Relaxed structures: Tl2WBr6

Biaxial strain was applied to Tl2WBr6 in the (111) plane. Positive strain is tensile. Indices refer to the conventional cell of the ordered crystal (Fm-3m). The atoms and the rest of the lattice relaxed, so that the only stress is the imposed one.

Tl2WBr6 (Fm-3m), unstable to distortion according to a learned potential, relaxed in PBEsol (our DFT code):
{"group": "Fm-3m", "cell": {"a": 10.131}, "sites": [["Br", "24e", 0, 0, 0.2464], ["Tl", "8c", 0.25, 0.25, 0.25], ["W", "4a", 0, 0, 0]]}

Tl2WBr6 (Fm-3m), unstable to distortion according to a learned potential, relaxed in vdW-DF3-opt1 (Quantum ESPRESSO):
{"group": "Fm-3m", "cell": {"a": 10.134}, "sites": [["Br", "24e", 0, 0, 0.2478], ["Tl", "8c", 0.25, 0.25, 0.25], ["W", "4a", 0, 0, 0]]}

Tl2WBr6 (Fm-3m), unstable to distortion according to a learned potential, relaxed in r2SCAN+SOC (our DFT code):
{"group": "Fm-3m", "cell": {"a": 10.348}, "sites": [["Br", "24e", 0, 0, 0.2435], ["Tl", "8c", 0.25, 0.25, 0.25], ["W", "4a", 0, 0, 0]]}

Tl2WBr6 (Fm-3m), unstable to distortion according to a learned potential, relaxed in HSE06 (our DFT code):
{"group": "Fm-3m", "cell": {"a": 10.439}, "sites": [["Br", "24e", 0, 0, 0.2401], ["Tl", "8c", 0.25, 0.25, 0.25], ["W", "4a", 0, 0, 0]]}

Tl2WBr6 (Fm-3m), -1% biaxial strain in the (111) plane, relaxed in r2SCAN (our DFT code):
{"group": "R-3m", "cell": {"a": 7.24, "c": 18.035}, "sites": [["Br", "18h", 0.0066, 0.5033, 0.7474], ["Tl", "6c", 0, 0, 0.2494], ["W", "3a", 0, 0, 0]]}

Tl2WBr6 (Fm-3m), -1% biaxial strain in the (111) plane, relaxed in PBEsol (our DFT code):
{"group": "R-3m", "cell": {"a": 7.092, "c": 17.671}, "sites": [["Br", "18h", 0.0025, 0.5013, 0.7485], ["Tl", "6c", 0, 0, 0.2489], ["W", "3a", 0, 0, 0]]}

Tl2WBr6 (Fm-3m), -1% biaxial strain in the (111) plane, relaxed in vdW-DF3-opt1 (Quantum ESPRESSO):
{"group": "R-3m", "cell": {"a": 7.094, "c": 17.671}, "sites": [["Br", "18h", 0.0009, 0.5005, 0.749], ["Tl", "6c", 0, 0, 0.2487], ["W", "3a", 0, 0, 0]]}

Tl2WBr6 (Fm-3m), -1% biaxial strain in the (111) plane, relaxed in r2SCAN+SOC (our DFT code):
{"group": "R-3m", "cell": {"a": 7.244, "c": 18.048}, "sites": [["Br", "18h", 0.0064, 0.5032, 0.7475], ["Tl", "6c", 0, 0, 0.2493], ["W", "3a", 0, 0, 0]]}

Tl2WBr6 (Fm-3m), -2% biaxial strain in the (111) plane, relaxed in r2SCAN (our DFT code):
{"group": "R-3m", "cell": {"a": 7.167, "c": 18.158}, "sites": [["Br", "18h", 0.0044, 0.5022, 0.7472], ["Tl", "6c", 0, 0, 0.2481], ["W", "3a", 0, 0, 0]]}

Tl2WBr6 (Fm-3m), -2% biaxial strain in the (111) plane, relaxed in PBEsol (our DFT code):
{"group": "R-3m", "cell": {"a": 7.021, "c": 17.795}, "sites": [["Br", "18h", 0.0004, 0.5002, 0.7483], ["Tl", "6c", 0, 0, 0.247], ["W", "3a", 0, 0, 0]]}

Tl2WBr6 (Fm-3m), -2% biaxial strain in the (111) plane, relaxed in vdW-DF3-opt1 (Quantum ESPRESSO):
{"group": "R-3m", "cell": {"a": 7.022, "c": 17.797}, "sites": [["Br", "18h", 0.001, 0.5005, 0.2512], ["Tl", "6c", 0, 0, 0.247], ["W", "3a", 0, 0, 0]]}

Tl2WBr6 (Fm-3m), -2% biaxial strain in the (111) plane, relaxed in r2SCAN+SOC (our DFT code):
{"group": "R-3m", "cell": {"a": 7.171, "c": 18.172}, "sites": [["Br", "18h", 0.0042, 0.5021, 0.7473], ["Tl", "6c", 0, 0, 0.248], ["W", "3a", 0, 0, 0]]}

Tl2WBr6 (Fm-3m), -3% biaxial strain in the (111) plane, relaxed in r2SCAN (our DFT code):
{"group": "R-3m", "cell": {"a": 7.093, "c": 18.282}, "sites": [["Br", "18h", 0.0023, 0.5011, 0.7469], ["Tl", "6c", 0, 0, 0.2465], ["W", "3a", 0, 0, 0]]}

Tl2WBr6 (Fm-3m), -3% biaxial strain in the (111) plane, relaxed in PBEsol (our DFT code):
{"group": "R-3m", "cell": {"a": 6.949, "c": 17.923}, "sites": [["Br", "18h", 0.0016, 0.5008, 0.2519], ["Tl", "6c", 0, 0, 0.2465], ["W", "3a", 0, 0, 0]]}

Tl2WBr6 (Fm-3m), -3% biaxial strain in the (111) plane, relaxed in vdW-DF3-opt1 (Quantum ESPRESSO):
{"group": "R-3m", "cell": {"a": 6.951, "c": 17.917}, "sites": [["Br", "18h", 0.0028, 0.5014, 0.2513], ["Tl", "6c", 0, 0, 0.2458], ["W", "3a", 0, 0, 0]]}

Tl2WBr6 (Fm-3m), -3% biaxial strain in the (111) plane, relaxed in r2SCAN+SOC (our DFT code):
{"group": "R-3m", "cell": {"a": 7.098, "c": 18.299}, "sites": [["Br", "18h", 0.0022, 0.5011, 0.7471], ["Tl", "6c", 0, 0, 0.2464], ["W", "3a", 0, 0, 0]]}

Tl2WBr6 (Fm-3m), -3% biaxial strain in the (111) plane, relaxed in HSE06 (our DFT code) (doubtful: the cells may be in different spin or electronic states, so their differences needn't come from the stated change):
{"group": "R-3m", "cell": {"a": 7.164, "c": 18.643}, "sites": [["Br", "18h", 0.0065, 0.5032, 0.7455], ["Tl", "6c", 0, 0, 0.2343], ["W", "3a", 0, 0, 0]]}

Tl2WBr6 (Fm-3m), -3% biaxial strain in the (111) plane, other dimensions held, relaxed in r2SCAN (our DFT code):
{"group": "R-3m", "cell": {"a": 7.093, "c": 17.913}, "sites": [["Br", "18h", 0.002, 0.501, 0.7481], ["Tl", "6c", 0, 0, 0.2478], ["W", "3a", 0, 0, 0]]}

Tl2WBr6 (Fm-3m), -3% biaxial strain in the (111) plane, other dimensions held, relaxed in PBEsol (our DFT code):
{"group": "R-3m", "cell": {"a": 6.949, "c": 17.548}, "sites": [["Br", "18h", 0.0019, 0.501, 0.2508], ["Tl", "6c", 0, 0, 0.2472], ["W", "3a", 0, 0, 0]]}

Tl2WBr6 (Fm-3m), -3% biaxial strain in the (111) plane, other dimensions held, relaxed in vdW-DF3-opt1 (Quantum ESPRESSO):
{"group": "R-3m", "cell": {"a": 6.951, "c": 17.552}, "sites": [["Br", "18h", 0.0033, 0.5017, 0.2503], ["Tl", "6c", 0, 0, 0.2475], ["W", "3a", 0, 0, 0]]}

Tl2WBr6 (Fm-3m), -3% biaxial strain in the (111) plane, other dimensions held, relaxed in r2SCAN+SOC (our DFT code):
{"group": "R-3m", "cell": {"a": 7.098, "c": 17.924}, "sites": [["Br", "18h", 0.0018, 0.5009, 0.7482], ["Tl", "6c", 0, 0, 0.2477], ["W", "3a", 0, 0, 0]]}

Tl2WBr6 (Fm-3m), -3% biaxial strain in the (111) plane, other dimensions held, relaxed in HSE06 (our DFT code) (doubtful: the cells may be in different spin or electronic states, so their differences needn't come from the stated change):
{"group": "R-3m", "cell": {"a": 7.164, "c": 18.09}, "sites": [["Br", "18h", 0.0058, 0.5029, 0.7469], ["Tl", "6c", 0, 0, 0.2487], ["W", "3a", 0, 0, 0]]}
